Relaxed structures from a DFT study of the aqueous equilibrium [BiF(H2O)7]²⁺ ⇌ [BiF(OH)(H2O)3]⁺ + 3 H2O + H⁺

They can include metastable forms and fragments. Learned potentials proposed many of the starting structures.

A dissolved species (1 Bi, 1 F, 12 H and 6 O atoms, charge +2, singlet), relaxed in B3LYP-D4 in a continuum of water:
20
pbc="F F F"
Bi -0.107 0.115 0.222
F 0.15 1.757 1.542
O -0.329 -1.103 2.452
O 1.548 1.466 -1.046
O -1.343 1.645 -1.297
O -2.559 0.071 0.867
O 2.18 -0.768 0.804
O 0.246 -1.059 -2.151
H -0.44 -2.062 2.336
H 0.465 -1.004 3.003
H 2.336 1.688 -0.521
H 1.878 0.967 -1.813
H -0.766 2.352 -1.635
H -2.086 2.098 -0.862
H -2.745 -0.591 1.554
H -3.152 -0.146 0.128
H 2.772 -0.827 0.035
H 2.156 -1.662 1.186
H 0.313 -2.025 -2.07
H -0.516 -0.911 -2.735

A dissolved species (1 Bi, 1 F, 10 H and 5 O atoms, charge +2, singlet), relaxed in B3LYP-D4 in a continuum of water:
17
pbc="F F F"
Bi -0.114 -0.119 0.136
F 1.03 1.007 -1.185
O -1.008 -1.112 -1.976
O 1.943 -0.046 1.558
O -0.12 2.035 1.398
O -1.997 1.307 -0.689
O 1.413 -1.956 -0.592
H -1.394 -1.995 -1.841
H -2.02 2.184 -0.27
H 0.722 2.219 1.849
H 1.748 -0.132 2.507
H 1.186 -2.323 -1.464
H 1.406 -2.712 0.02
H 2.583 -0.75 1.357
H -2.87 0.912 -0.519
H -1.71 -0.578 -2.385
H -0.798 2.059 2.095

A dissolved species (1 Bi, 1 F, 12 H and 6 O atoms, charge +2, singlet), relaxed in B3LYP-D4 in a continuum of water:
20
pbc="F F F"
Bi -0.047 0.06 0.19
F 0.253 1.572 1.653
O -0.185 -1.463 2.243
O 1.629 1.442 -1.014
O -1.261 1.714 -1.221
O -2.502 -0.059 0.822
O 2.22 -0.881 0.716
O 0.191 -0.946 -2.278
H -0.729 -1.085 2.955
H -0.601 -2.317 2.033
H 2.444 1.585 -0.501
H 1.91 0.998 -1.833
H -0.642 2.35 -1.62
H -1.911 2.252 -0.739
H -2.637 -0.355 1.738
H -2.994 0.776 0.744
H 2.785 -0.998 -0.067
H 2.177 -1.752 1.146
H 0.573 -1.838 -2.262
H -0.674 -1.053 -2.706

A dissolved species (1 Bi, 1 F, 10 H and 5 O atoms, charge +2, singlet), relaxed in B3LYP-D4 in a continuum of water:
17
pbc="F F F"
Bi 0.107 -0.054 0.18
F -0.811 0.485 -1.606
O -2.017 -1.325 0.565
O 0.237 -2.287 -0.923
O 1.018 2.272 0.073
O 2.163 -0.085 -1.238
O -1.6 1.502 1.139
H 2.27 -0.902 -1.755
H 1.773 2.357 -0.535
H -0.583 -2.798 -0.809
H -1.947 -1.946 1.311
H -1.761 1.349 2.086
H -1.34 2.437 1.066
H 0.946 -2.845 -0.561
H -2.768 -0.745 0.78
H 1.34 2.592 0.934
H 2.974 -0.007 -0.705

A dissolved species (1 Bi, 1 F, 14 H and 7 O atoms, charge +2, singlet), relaxed in B3LYP-D4 in a continuum of water:
23
pbc="F F F"
Bi -0.307 0.244 0.001
F -2.104 1.309 0.541
O 0.192 -0.777 2.262
O -1.413 -0.198 -2.233
O 0.573 2.135 1.439
O 0.721 -2.091 -0.813
O -2.05 -1.589 0.326
O 2.356 0.342 -0.13
O 0.059 2.234 -1.511
H 0.663 2.872 -1.093
H -1.661 -2.412 0.665
H -0.044 2.385 2.146
H -1.731 -1.115 -2.276
H 0.258 -0.114 2.969
H 2.678 1.22 -0.388
H 0.039 -2.748 -1.024
H -0.502 -1.395 2.548
H 1.403 1.905 1.891
H 2.672 -0.255 -0.828
H 0.478 1.996 -2.354
H -0.808 -0.098 -2.986
H -2.734 -1.342 0.972
H 1.263 -2.507 -0.123

A dissolved species (1 Bi, 1 F, 14 H and 7 O atoms, charge +2, singlet), relaxed in B3LYP-D4 in a continuum of water:
23
pbc="F F F"
Bi -0.273 0.195 0.071
F -2.092 1.2 0.648
O 0.256 -0.801 2.327
O -1.341 -0.271 -2.168
O 0.623 2.028 1.583
O 0.944 -2.131 -0.609
O -1.942 -1.699 0.378
O 2.365 0.384 -0.28
O 0.079 2.171 -1.47
H -0.757 2.547 -1.793
H -1.515 -2.52 0.674
H 1.536 2.266 1.346
H -1.716 -1.167 -2.199
H 0.41 -0.104 2.987
H 2.608 1.035 -0.958
H 0.468 -2.583 -1.324
H -0.472 -1.34 2.68
H 0.116 2.854 1.517
H 2.565 -0.482 -0.674
H 0.525 2.899 -1.006
H -0.717 -0.221 -2.912
H -2.612 -1.499 1.054
H 0.941 -2.762 0.129

A dissolved species (1 Bi, 1 F, 10 H and 5 O atoms, charge +2, singlet), relaxed in B3LYP-D4 in a continuum of water:
17
pbc="F F F"
Bi -0.116 -0.137 0.113
F 1 1.02 -1.207
O -1.024 -1.099 -2.007
O 1.938 -0.132 1.54
O -0.089 2.02 1.371
O -2.014 1.312 -0.631
O 1.422 -1.937 -0.653
H -1.479 -1.948 -1.871
H -2.121 2.089 -0.056
H 0.808 2.325 1.591
H 1.769 0.221 2.43
H 1.111 -2.393 -1.454
H 1.556 -2.634 0.011
H 2.346 -1.004 1.676
H -2.875 0.86 -0.629
H -1.673 -0.522 -2.446
H -0.557 1.959 2.222

A dissolved species (1 Bi, 1 F, 10 H and 5 O atoms, charge +2, singlet), relaxed in B3LYP-D4 in a continuum of water:
17
pbc="F F F"
Bi -0.107 -0.115 0.137
F 1.038 1.013 -1.182
O -1.017 -1.113 -1.968
O 1.949 -0.039 1.557
O -0.112 2.017 1.432
O -1.977 1.315 -0.713
O 1.429 -1.94 -0.6
H -1.349 -2.02 -1.843
H -1.989 2.212 -0.339
H 0.641 2.11 2.04
H 1.764 -0.18 2.502
H 1.205 -2.31 -1.471
H 1.436 -2.697 0.012
H 2.612 -0.71 1.317
H -2.853 0.939 -0.518
H -1.761 -0.611 -2.342
H -0.908 2.13 1.979

A dissolved species with 12 outer waters (1 Bi, 1 F, 38 H and 19 O atoms, charge +2, singlet), relaxed in B3LYP-D4 in a continuum of water:
59
pbc="F F F"
Bi -0.48 -0.296 0.314
F -2.488 0.809 0.052
O 0.497 -1.681 2.418
O -1.12 -0.741 -2.077
O -0.543 1.033 2.417
O 0.702 -2.551 -0.331
O -2.224 -1.762 1.299
O 2.075 0.147 0.285
O 0.146 1.836 -0.802
H -0.4 2.015 -1.6
H -1.925 -2.7 1.348
H 0.35 1.464 2.468
H -1.922 -1.334 -2.155
H 1.485 -1.613 2.44
H 2.391 0.124 -0.653
H 0.783 -2.645 -1.303
H 0.188 -1.232 3.22
H -1.185 1.777 2.314
H 2.599 -0.501 0.808
H 0.127 2.649 -0.24
H -0.375 -1.225 -2.52
H -3.09 -1.725 0.833
H 0.196 -3.312 0.011
O -1.089 1.712 -3.224
H -1.918 2.072 -3.571
H -1.272 0.783 -2.939
O 3.178 -1.32 2.292
H 3.453 -0.575 2.889
H 3.843 -2.018 2.386
O 3.697 0.92 3.751
H 3.074 1.519 3.281
H 3.371 0.88 4.663
O 0.093 3.999 0.875
H -0.826 3.831 1.186
H 0.092 4.886 0.486
O 1.589 2.009 -3.85
H 0.613 1.929 -3.743
H 1.753 1.885 -4.797
O 1.889 2.207 2.086
H 2.036 1.599 1.324
H 1.465 3.005 1.708
O -2.333 2.933 1.592
H -2.57 2.219 0.948
H -3.152 3.194 2.039
O 1.072 -2.013 -2.989
H 1.775 -1.323 -2.875
H 1.201 -2.41 -3.863
O -3.321 -2.244 -2.319
H -3.849 -1.866 -1.575
H -3.175 -3.172 -2.081
O -4.391 -0.966 -0.174
H -3.834 -0.149 -0.123
H -5.281 -0.725 0.123
O 2.731 0.042 -2.37
H 2.355 0.789 -2.91
H 3.672 -0.001 -2.598
O -0.721 -4.002 1.586
H -0.823 -4.799 2.129
H -0.184 -3.367 2.113

A dissolved species with 12 outer waters (1 Bi, 1 F, 34 H and 17 O atoms, charge +2, singlet), relaxed in B3LYP-D4 in a continuum of water:
53
pbc="F F F"
Bi -0.852 -0.959 1.298
F 0.365 0.281 0.022
O -2.069 -1.333 -0.803
O 1.069 -1.59 2.73
O -0.429 1.022 2.686
O -2.811 0.672 1.228
O 0.278 -2.877 0.226
H -1.552 -1.86 -1.458
H -2.432 1.473 0.792
H 0.412 1.002 3.208
H 1.458 -0.822 3.22
H 0.151 -2.906 -0.755
H 1.255 -2.867 0.375
H 1.816 -1.983 2.215
H -3.593 0.421 0.669
H -2.323 -0.496 -1.28
H -1.18 1.176 3.313
O -1.155 0.949 -4.389
H -1.008 1.819 -4.794
H -1.378 0.362 -5.129
O -1.363 2.466 -0.275
H -0.533 1.961 -0.184
H -1.127 3.403 -0.195
O -2.838 1.385 3.902
H -3.143 0.676 4.488
H -3.098 1.102 2.997
O -2.758 0.939 -2.106
H -2.292 1.611 -1.562
H -2.295 0.942 -2.973
O 3.11 0.067 0.082
H 3.366 0.199 -0.864
H 2.138 0.194 0.09
O 0.785 -0.149 -2.722
H 0.145 0.315 -3.307
H 0.538 0.088 -1.806
O 3.965 1.514 2.231
H 3.715 1.055 1.39
H 3.937 2.46 2.024
O -4.912 0.289 -0.462
H -4.344 0.491 -1.236
H -5.202 -0.626 -0.597
O 1.979 0.696 3.854
H 2.74 1.051 3.319
H 2.206 0.814 4.788
O 2.869 -2.485 0.916
H 3.67 -3.023 0.985
H 3.13 -1.597 0.554
O 3.48 0.407 -2.62
H 3.972 -0.306 -3.054
H 2.528 0.207 -2.793
O -0.269 -2.618 -2.396
H -0.313 -3.222 -3.152
H 0.193 -1.792 -2.691

A dissolved species (1 Bi, 1 F, 9 H and 5 O atoms, charge +1, singlet), relaxed in B3LYP-D4 in a continuum of water:
16
pbc="F F F"
Bi 0.534 -0.333 0.417
F 1.443 -2.295 0.382
O 0.457 1.959 -0.967
O 2.412 -0.093 -1.247
O -0.704 -0.899 -1.208
O -0.899 -1.658 1.999
O -1.75 0.898 1.06
H -0.268 1.915 -1.613
H -1.103 -2.555 1.681
H -0.477 -1.8 -1.493
H 3.283 -0.329 -0.887
H -2.275 1.063 0.26
H -1.591 1.779 1.437
H 2.472 0.848 -1.49
H -1.755 -1.198 2.055
H 0.223 2.7 -0.385

A dissolved species (1 Bi, 1 F, 7 H and 4 O atoms, charge +1, singlet), relaxed in B3LYP-D4 in a continuum of water:
13
pbc="F F F"
Bi 0.049 0.693 0.371
F -1.467 1.168 1.808
O 1.77 -0.718 -0.98
O -1.454 1.818 -1.271
O -1.031 -1.054 -0.139
O 0.997 -0.586 2.26
H 1.34 -1.432 -1.481
H 2.244 -0.192 -1.645
H -0.994 2.454 -1.846
H -1.874 1.179 -1.872
H -1.914 -1.028 0.265
H 0.454 -1.365 2.476
H 1.881 -0.938 2.056

A dissolved species (1 Bi, 1 F, 5 H and 3 O atoms, charge +1, singlet), relaxed in B3LYP-D4 in a continuum of water:
10
pbc="F F F"
Bi -0.443 0.048 -0.504
F -1.082 1.166 1.143
O 0.676 2.18 -1.033
O -1.582 -1.761 0.709
O 1.242 -0.502 0.637
H 1.141 2.155 -1.888
H 1.354 2.42 -0.376
H -2.213 -2.26 0.16
H -0.953 -2.421 1.053
H 1.861 -1.025 0.099

A dissolved species (1 Bi, 1 F, 7 H and 4 O atoms, charge +1, singlet), relaxed in B3LYP-D4 in a continuum of water:
13
pbc="F F F"
Bi 0.07 0.702 0.17
F -1.28 1.352 1.699
O 1.86 -0.944 -0.794
O -1.679 1.663 -1.345
O -1.023 -1.088 -0.101
O 1.147 -0.321 2.134
H 1.45 -1.715 -1.22
H 2.406 -0.533 -1.485
H -1.435 2.53 -1.713
H -1.849 1.094 -2.116
H -1.946 -0.967 0.178
H 0.51 -0.753 2.729
H 1.768 -1.02 1.864

A dissolved species (1 Bi, 1 F, 9 H and 5 O atoms, charge +1, singlet), relaxed in B3LYP-D4 in a continuum of water:
16
pbc="F F F"
Bi 0.755 -0.034 0
F 2.266 0.524 1.44
O -0.983 1.049 -1.711
O -0.739 0.687 1.32
O 1.34 2.332 -0.634
O -1.173 -1.854 -0.393
O 0.931 -2.062 1.476
H -1.863 1.093 -1.303
H -1.102 0.494 -2.499
H -0.341 0.908 2.178
H 0.586 2.694 -1.132
H 1.455 2.922 0.131
H -2.033 -1.486 -0.131
H -1.272 -2.072 -1.334
H 0.353 -2.742 1.087
H 1.82 -2.453 1.505

A dissolved species (1 Bi, 1 F, 5 H and 3 O atoms, charge +1, singlet), relaxed in B3LYP-D4 in a continuum of water:
10
pbc="F F F"
Bi -0.454 -0.982 -0.72
F -1.683 -2.345 0.358
O 1.059 1.077 -0.855
O 0.493 -0.706 1.42
O -1.949 0.425 -0.277
H 0.717 -1.544 1.866
H -1.721 1.305 -0.623
H 1.663 1.037 -1.616
H 1.31 -0.173 1.409
H 0.565 1.907 -0.962

A dissolved species (1 Bi, 1 F, 9 H and 5 O atoms, charge +1, singlet), relaxed in B3LYP-D4 in a continuum of water:
16
pbc="F F F"
Bi -0.305 0.597 -0.167
F 0.327 2.607 -0.658
O -0.389 -1.093 1.916
O 1.733 0.028 -0.054
O -0.388 -1.851 -1.169
O -0.09 0.58 -2.675
O -0.001 1.708 2.079
H -1.186 -1.648 1.897
H 0.351 -1.719 1.854
H 2.294 0.82 -0.107
H -0.958 -2.42 -0.626
H 0.494 -2.255 -1.106
H -0.489 -0.228 -3.043
H -0.55 1.32 -3.106
H -0.278 1.064 2.754
H -0.565 2.489 2.21

A dissolved species with 12 outer waters (1 Bi, 1 F, 33 H and 17 O atoms, charge +1, singlet), relaxed in B3LYP-D4 in a continuum of water:
52
pbc="F F F"
Bi 0.491 -0.793 0.892
F 1.022 -3.036 0.623
O 0.964 1.46 -0.283
O 2.554 -0.973 -0.644
O -0.892 -1.067 -0.723
O -1.118 -2.027 2.307
O -1.284 0.794 1.774
H 0.689 1.302 -1.222
H -0.81 -2.935 2.551
H -0.747 -1.935 -1.167
H 3.109 -1.742 -0.359
H -2.112 0.564 1.281
H -1.098 1.734 1.506
H 3.111 -0.159 -0.547
H -1.289 -1.533 3.147
H 0.369 2.183 0.049
O -2.944 2.755 -1.007
H -3.118 1.83 -0.728
H -2.59 2.682 -1.925
O 0.06 -3.428 -1.917
H 0.511 -3.487 -1.049
H 0.661 -2.88 -2.466
O -3.18 0.12 -0.046
H -3.951 -0.454 0.072
H -2.448 -0.453 -0.399
O -1.629 -0.23 4.301
H -0.884 -0.042 4.892
H -1.501 0.363 3.525
O -0.852 3.187 0.662
H -1.627 3.169 0.041
H -0.791 4.087 1.06
O -0.07 0.613 -2.661
H 0.577 0.034 -3.115
H -0.502 -0.003 -2.012
O -0.672 5.688 1.8
H -0.749 5.656 2.767
H 0.182 6.12 1.639
O -0.066 -4.537 2.521
H 0.481 -4.152 1.797
H 0.552 -4.692 3.252
O 1.698 -1.496 -3.191
H 2.123 -1.289 -2.322
H 2.424 -1.665 -3.809
O 3.686 1.492 -0.396
H 4.101 1.668 0.462
H 2.732 1.713 -0.275
O -1.811 2.51 -3.528
H -2.415 2.139 -4.189
H -1.171 1.783 -3.325
O 3.651 -3.285 0.297
H 2.692 -3.423 0.474
H 3.88 -3.931 -0.388

A dissolved species with 12 outer waters (1 Bi, 1 F, 31 H and 16 O atoms, charge +1, singlet), relaxed in B3LYP-D4 in a continuum of water:
49
pbc="F F F"
Bi -0.997 1.396 0.671
F -2.945 0.951 1.755
O 1.167 1.263 -0.406
O -1.99 2.105 -1.488
O -1.14 -0.596 -0.112
O 0.201 0.548 2.6
H 1.111 0.92 -1.344
H 1.472 2.209 -0.481
H -1.407 2.798 -1.9
H -1.979 1.333 -2.104
H -1.845 -1.098 0.37
H 0.557 -0.381 2.49
H -0.481 0.47 3.32
O 1.654 3.898 -0.597
H 0.983 4.054 -1.306
H 2.497 4.193 -0.972
O 1.023 0.345 -2.925
H 1.583 -0.47 -2.877
H 0.092 0.028 -2.988
O 0.818 -2.406 -0.286
H 0.098 -1.713 -0.278
H 0.359 -3.245 -0.446
O -1.622 -0.305 -2.706
H -1.528 -0.585 -1.754
H -2.213 -0.94 -3.138
O 1.187 2.636 -4.37
H 0.781 2.495 -5.239
H 1.189 1.747 -3.935
O -1.481 -2.473 3.499
H -1.53 -3.284 4.026
H -0.553 -2.416 3.159
O 0.985 -1.998 2.425
H 1.042 -2.249 1.472
H 1.84 -2.251 2.847
O 2.48 -1.9 -2.422
H 1.907 -2.152 -1.655
H 2.39 -2.628 -3.055
O -0.291 3.943 -2.532
H 0.203 3.524 -3.289
H -0.671 4.764 -2.879
O 3.369 -2.688 3.616
H 3.871 -1.909 3.906
H 3.247 -3.212 4.423
O -3.159 -1.735 1.399
H -3.306 -0.792 1.625
H -2.63 -2.082 2.153
O -1.958 0.19 4.205
H -2.485 0.486 3.432
H -1.896 -0.785 4.095

A dissolved species with 12 outer waters (1 Bi, 1 F, 37 H and 19 O atoms, charge +1, singlet), relaxed in B3LYP-D4 in a continuum of water:
58
pbc="F F F"
Bi -0.027 0.084 -0.043
F 1.475 -1.358 0.998
O -0.09 1.642 -2.085
O 2.091 -0.066 -1.556
O -0.733 -1.248 -1.603
O -1.458 -1.535 1.294
O -2.365 0.929 0.071
H -0.809 1.365 -2.694
H -0.987 -2.396 1.389
H -0.434 -2.176 -1.506
H 2.247 -1.01 -1.844
H -2.995 0.76 -0.668
H -2.377 1.891 0.3
H 1.77 0.414 -2.337
H -2.291 -1.726 0.78
H -0.241 2.577 -1.814
O 1.753 2.544 0.452
H 1.862 2.5 1.427
H 2.631 2.284 0.1
O -0.485 1.48 2.428
H 0.396 1.609 2.841
H -0.997 0.883 3.021
O 2.129 1.895 3.139
H 2.731 1.154 2.857
H 2.586 2.381 3.841
O 0.319 -3.632 1.364
H 0.931 -2.849 1.329
H 0.607 -4.188 2.102
O -0.053 4.057 -0.808
H 0.715 3.647 -0.33
H 0.251 4.916 -1.136
O 3.577 -0.108 2.053
H 3.937 0.36 1.269
H 2.822 -0.628 1.685
O 0.274 -3.891 -1.336
H 0.274 -4.006 -0.356
H -0.098 -4.702 -1.711
O 2.493 -2.605 -2.292
H 1.742 -3.149 -1.948
H 3.289 -2.984 -1.891
O 4.106 1.272 -0.352
H 3.506 0.728 -0.92
H 4.867 1.51 -0.902
O -1.884 0.077 -3.516
H -1.758 -0.255 -4.417
H -1.414 -0.564 -2.899
O -2.055 -0.389 3.712
H -1.887 -0.921 2.898
H -1.645 -0.89 4.433
O -1.961 3.409 1.106
H -1.396 2.856 1.694
H -1.334 3.779 0.446
O -3.751 -2.035 -0.051
H -3.709 -2.883 -0.519
H -3.897 -1.361 -0.754
O -4.023 0.035 -1.893
H -4.842 0.456 -2.196
H -3.387 0.058 -2.652
